Relaxed surfaces of NbCuO3 (R3c)

Miller indices refer to the conventional cell with roughly a = 5.2 Å, c = 14.1 Å. A slab's termination, or an adsorbate's site, needn't be the most stable one. Unless it was free, the lattice is the bulk crystal's, which may come from another functional.

A (01-18) slab (14 Cu, 14 Nb and 42 O atoms), relaxed in r2SCAN+U with the first 26 atoms held:
70
Lattice="5.2374 0 0 0 12.9775 0 0 0 25.9126" pbc="T T F"
O 4.641 6.043 11.317
O 0.597 12.532 11.317
Cu 2.619 6.081 11.391
Cu 2.619 12.57 11.391
Nb 2.619 2.875 11.488
Nb 2.619 9.364 11.488
O 1.6 4.423 11.947
O 3.637 10.912 11.947
O 4.234 3.46 12.322
O 1.003 9.949 12.322
O 2.022 1.816 12.961
Cu 0 1.854 13.035
Cu 0 8.343 13.035
O 3.215 8.305 12.961
Nb 0 5.136 13.132
Nb 0 11.625 13.132
O 4.219 0.196 13.591
O 1.018 6.685 13.591
O 3.622 5.722 13.966
O 1.615 12.21 13.966
O 0.597 4.077 14.605
O 4.641 10.566 14.605
Cu 2.619 4.116 14.679
Cu 2.619 10.604 14.679
Nb 2.619 0.909 14.776
Nb 2.619 7.398 14.776
O 2.579 3.772 7.128
O 2.658 10.261 7.128
Cu 2.52 1.899 7.806
Cu 2.717 8.388 7.806
O 4.51 1.691 8.315
O 0.727 8.179 8.315
O 1.742 0.135 8.399
O 3.496 6.624 8.399
Nb 2.532 4.968 8.464
Nb 2.706 11.457 8.464
Cu 5.185 3.49 8.925
O 0.72 5.332 8.901
Cu 0.052 9.979 8.925
O 4.518 11.821 8.901
Nb 0.021 0.707 9.713
Nb 5.217 7.196 9.713
O 3.261 3.92 9.827
O 1.976 10.409 9.827
O 1.163 2.134 10.323
O 4.074 8.623 10.323
O 3.715 1.185 10.822
O 1.522 7.673 10.822
O 3.644 2.455 15.343
O 1.594 8.944 15.343
O 1.09 1.452 15.855
O 4.147 7.94 15.855
Cu 5.144 6.247 16.092
Cu 0.093 12.736 16.092
O 1.909 6.231 16.237
O 3.329 12.72 16.237
Nb 5.215 2.93 16.556
Nb 0.022 9.419 16.556
O 4.412 4.743 17.131
O 0.825 11.231 17.131
Nb 2.65 5.187 17.636
Nb 2.587 11.675 17.636
O 1.65 3.555 17.739
O 3.587 10.044 17.739
O 4.423 2.119 17.895
O 0.815 8.608 17.895
Cu 2.472 1.77 18.404
Cu 2.766 8.259 18.404
O 2.722 6.351 18.974
O 2.516 12.84 18.974

A (01-15) slab (10 Cu, 10 Nb and 30 O atoms), relaxed in r2SCAN+U with the first 20 atoms held:
50
Lattice="5.2374 0 0 2.6187 8.9033 0 0 0 26.5605" pbc="T T F"
O 4.234 8.34 10.984
Nb 2.619 1.233 11.471
O 3.637 2.84 11.636
O 2.022 6.842 11.916
Cu 5.237 6.893 11.982
O 1.003 1.963 12.182
Nb 5.237 3.759 12.669
O 4.219 5.366 12.834
O 3.215 0.465 13.114
Cu 5.237 0.516 13.18
O 1.615 4.489 13.38
Nb 2.619 6.286 13.868
O 3.637 7.892 14.032
O 4.641 2.991 14.312
Cu 2.619 3.042 14.378
O 6.241 7.015 14.578
Nb 5.237 8.812 15.066
O 1.6 1.515 15.231
O 3.215 5.517 15.51
Cu 5.237 5.568 15.576
O 2.649 1.316 7.059
O 1.349 4.214 7.85
Cu 5.322 8.463 8.031
Nb 2.514 2.726 8.145
O 3.339 8.278 8.424
O 4.237 3.411 8.515
O 6.136 6.818 8.974
Nb 5.359 5.119 9.139
Cu 5.028 1.799 9.372
O 3.63 5.825 9.617
O 1.818 1.932 9.685
Nb 2.707 7.708 9.99
O 4.136 0.348 10.392
O 5.908 4.418 10.767
Cu 2.711 4.622 10.922
O 4.129 0.688 15.851
Nb 5.303 2.355 16.215
O 6.303 4.093 16.457
O 4.531 7.972 16.73
O 3.78 3.347 17.032
Nb 2.635 4.73 17.453
Cu 2.574 8.494 17.495
O 0.486 1.481 17.775
O 7.018 6.75 17.871
Nb 5.25 7.297 18.32
O 4.164 5.719 18.653
O 2.015 3.742 18.964
Cu 2.061 1.724 19.056
Cu 5.544 4.497 19.053
O 5.16 8.719 19.402

A (11-26) slab (12 Cu, 12 Nb and 36 O atoms), relaxed in r2SCAN+U with the first 23 atoms held:
60
Lattice="7.6613 0 0 -3.5803 8.3349 0 0 0 25.5602" pbc="T T F"
O 0.137 8.296 10.889
O 2.346 2.388 11.161
O 0.953 5.601 11.171
Nb 0.538 1.877 11.505
Nb 4.369 1.877 11.505
O 6.176 1.263 11.56
O 3.968 6.376 11.57
O 4.784 3.71 11.842
Cu -1.191 7.716 12.302
Cu 2.64 7.716 12.302
O 0.137 3.359 12.639
O 0.953 0.665 12.921
O -1.235 5.786 12.911
O 3.968 1.439 13.32
O 2.596 4.662 13.31
Nb 0.789 5.275 13.255
Nb 4.619 5.275 13.255
O 1.203 7.108 13.592
Cu -1.191 2.78 14.052
Cu 2.64 2.78 14.052
O 4.218 6.758 14.389
O 6.427 0.85 14.661
O 5.034 4.064 14.671
O 2.849 2.935 7.222
O 0.382 1.868 7.398
O 5.884 3.839 7.389
Cu 2.038 0.911 7.687
Cu 6.891 0.56 8.144
Nb -0.057 3.556 8.126
Nb 4.173 3.502 8.242
O -0.202 8.018 8.153
O 0.753 5.213 8.319
O 3.633 5.082 9.106
O 2.452 7.489 9.111
Nb 0.547 7.041 9.44
O 4.541 2.211 9.491
O -1.553 6.279 9.661
Nb 4.347 6.875 9.846
O -0.213 3.058 9.897
O 0.653 0.359 10.128
Cu 2.251 4.307 10.429
Cu -1.23 4.611 10.735
Nb 0.729 0.15 15.033
Nb 4.624 0.295 14.991
O 0.455 4.839 15.143
O -1.012 8.219 15.181
O 1.2 2.192 15.315
O 4.521 1.88 16.321
O 1.205 7.418 16.378
Nb 0.887 3.478 16.635
Nb 4.794 3.998 16.56
Cu -0.404 6.351 16.561
O 2.939 4.48 16.683
Cu 2.919 6.456 16.668
O 4.186 8.085 16.744
O -2.037 5.518 17.013
Cu 6.86 1.33 17.227
O -0.964 3.23 17.161
Cu 3.107 1.893 17.516
O 1.571 2.703 18.147

A (11-29) slab (16 Cu, 16 Nb and 48 O atoms), relaxed in r2SCAN+U with the first 30 atoms held:
80
Lattice="9.0714 0 0 -1.5119 9.1564 0 0 0 25.9787" pbc="T T F"
Cu 6.048 2.998 11.19
O 0.244 7.271 11.276
O 5.813 7.284 11.268
O 1.503 2.443 11.426
O 3.015 6.922 11.485
Nb 7.559 0.201 11.616
O 4.301 2.082 11.642
O 7.803 2.094 11.634
Cu 7.559 6.453 11.863
Nb 0 3.656 12.288
Cu 1.512 0.751 12.535
O 1.277 5.037 12.614
O 4.779 5.024 12.621
O 6.039 0.197 12.771
O 7.551 4.675 12.83
Nb 1.512 7.11 12.961
O 1.755 9.004 12.98
O 7.325 8.991 12.987
Cu 3.024 4.206 13.208
Nb 4.536 1.409 13.634
Cu 4.536 7.661 13.881
O 0.244 2.778 13.966
O 5.813 2.791 13.959
O -0.009 7.106 14.116
O 3.015 2.429 14.175
Nb 6.048 4.864 14.306
O 2.789 6.744 14.333
O 6.291 6.757 14.325
Cu 7.559 1.959 14.553
Nb 7.559 8.318 14.979
O 6.387 0.024 7.27
Cu 5.759 7.508 7.835
O 7.076 6.097 8.114
O 7.445 2.819 8.174
Nb 6.141 1.347 8.45
O 0.636 6.93 8.507
O 4.499 2.178 8.645
O 1.673 2.413 8.769
Cu -0.119 1.686 8.935
Nb 7.428 4.6 9.041
O 4.295 6.796 9.051
Cu 1.844 5.648 9.245
Nb 0.118 8.213 9.682
O 2.998 0.281 9.831
Cu 3.084 8.302 9.815
O 7.475 9.13 9.941
Nb 2.956 2.532 10.008
O 6.263 0.43 10.071
O 3.154 4.445 10.087
O 5.909 4.593 10.087
O -0.319 4.533 10.36
Nb 4.461 6.001 10.706
Cu 0.064 5.298 14.946
O 4.818 0.594 15.414
O 7.528 0.227 15.51
O 1.17 0.519 15.451
O 4.599 5.005 15.559
Nb 1.583 2.592 15.653
O 1.736 4.535 15.732
O 7.424 4.485 15.76
Nb 3.105 5.995 16.27
Cu 3.191 0.112 16.482
O 7.643 7.302 16.639
Nb 6.274 0.288 16.926
O 2.799 2.082 16.916
O 1.549 7.327 16.921
O 4.225 7.535 16.983
O 0.064 2.613 17.158
O 6.157 2.315 17.326
Cu 4.36 3.198 17.43
Nb 7.461 3.753 17.481
O 3.337 4.942 17.839
Cu 5.448 6.33 17.905
Nb -0.052 7.037 17.887
Cu 0.276 0.861 18.209
O 7.395 0.18 18.3
Cu 1.59 4.747 18.376
O -0.208 5.168 18.425
O 6.366 4.812 18.462
O -0.295 8.402 18.999

A (02-27) slab (14 Cu, 14 Nb and 42 O atoms), relaxed in r2SCAN+U with the first 29 atoms held:
70
Lattice="5.2374 0 0 2.6187 14.1597 0 0 0 25.8014" pbc="T T F"
O 3.215 12.325 10.822
Cu 5.237 12.387 10.878
O 3.622 4.869 11.157
O 1.6 8.334 11.223
Nb 2.619 6.723 11.333
O 2.022 0.858 11.575
Cu 5.237 0.92 11.632
O 4.234 7.561 11.91
O 6.256 11.026 11.977
Nb 5.237 9.415 12.086
O 5.834 3.55 12.329
Cu 2.619 3.612 12.385
O 3.622 10.254 12.663
O 6.838 13.719 12.73
Nb 2.619 12.107 12.839
O 2.022 6.243 13.082
Cu 5.237 6.305 13.138
O 4.234 12.946 13.417
O 3.637 2.251 13.483
Nb 2.619 0.64 13.593
O 5.834 8.935 13.835
Cu 2.619 8.997 13.891
O 1.003 1.479 14.17
O 4.219 4.944 14.237
Nb 5.237 3.332 14.346
O 7.259 11.628 14.589
Cu 5.237 11.689 14.645
O 1.615 4.171 14.923
O 3.637 7.636 14.99
O 2.528 5.983 6.947
O 3.855 8.96 7.205
Nb 2.676 7.552 7.771
O 3.976 11.636 8.04
O 6.212 8.35 8.089
Cu 2.581 4.388 8.203
Nb 5.004 10.098 8.369
O 4.544 4.244 8.687
O 6.663 11.033 8.682
O 1.103 0.136 8.871
Nb 2.704 12.791 9.098
Cu 5.419 6.86 9.161
O 1.775 2.893 9.399
O 3.404 7.076 9.417
O 6.272 13.676 9.414
Nb 2.594 1.304 9.863
Cu 2.345 9.786 10.002
O 4.449 9.721 10.083
O 4.256 2.073 10.322
Nb 5.165 4.059 10.353
O 1.115 5.635 10.394
Nb 2.621 5.78 15.145
O 3.321 0.109 15.344
O 4.159 10.435 15.771
Nb 5.048 8.646 15.885
Cu 5.289 0.794 16.016
O 4.758 2.664 16.014
O 6.413 6.971 16.015
O 6.657 9.789 16.638
O 3.474 13.297 16.631
Nb 2.599 11.273 16.722
O 3.259 5.117 16.79
Cu 4.99 5.892 16.786
Nb 5.209 13.955 17.044
Cu 3.183 3.155 17.208
Cu 2.451 8.073 17.242
O 4.386 8.213 17.503
O 6.39 12.528 17.628
O 2.639 1.373 17.87
O 3.302 10.892 18.338
Cu 5.052 11.421 18.303

A (02-21) slab (10 Cu, 10 Nb and 30 O atoms), relaxed in r2SCAN+U with the first 20 atoms held:
50
Lattice="5.2374 0 0 -2.6187 9.5277 0 0 0 25.4828" pbc="T T F"
O 1.003 0.355 10.749
O 1.6 7.485 10.848
Nb 0 8.868 10.832
O -0.597 2.637 11.371
Cu 2.619 2.721 11.375
O -1.003 7.321 11.868
O 1.018 4.923 11.967
Nb 2.619 6.306 11.952
O 3.215 0.076 12.49
Cu 0 0.159 12.495
O 3.622 4.759 12.988
O 1.6 2.362 13.087
Nb 0 3.745 13.071
O 2.022 7.041 13.61
Cu 0 7.125 13.615
O 4.234 2.198 14.107
Nb 2.619 1.183 14.191
O -1.6 9.327 14.206
O 0.597 4.48 14.73
Cu 2.619 4.563 14.734
O 0.686 7.841 6.566
Cu 1.866 9.122 7.226
O 3.614 5.591 7.374
Nb -0.122 6.713 7.749
O 0.406 0.817 8.02
Cu 2.302 0.566 8.186
O 1.109 5.426 8.371
O 4.107 3.056 8.561
Nb 2.838 4.392 8.763
O -0.592 7.796 9.136
O 1.565 3.022 9.525
O 3.57 0.583 9.707
Nb 0.023 1.796 9.663
O 3.428 5.248 10.249
Cu 0.247 5.282 10.209
O 0.992 9.191 15.217
Nb 2.685 8.121 15.311
O -1.057 6.81 15.393
O 1.888 1.854 15.851
O 3.689 4.202 16.407
O 1.533 6.695 16.41
Nb 0.023 5.565 16.667
Cu -0.22 9.057 16.759
O -2.156 8.919 17.062
Nb 2.482 3.03 17.186
O 1.037 4.099 17.663
Cu 4.494 0.635 17.789
Cu 2.775 6.893 17.926
O -0.694 6.265 18.147
O 3.316 1.931 18.382
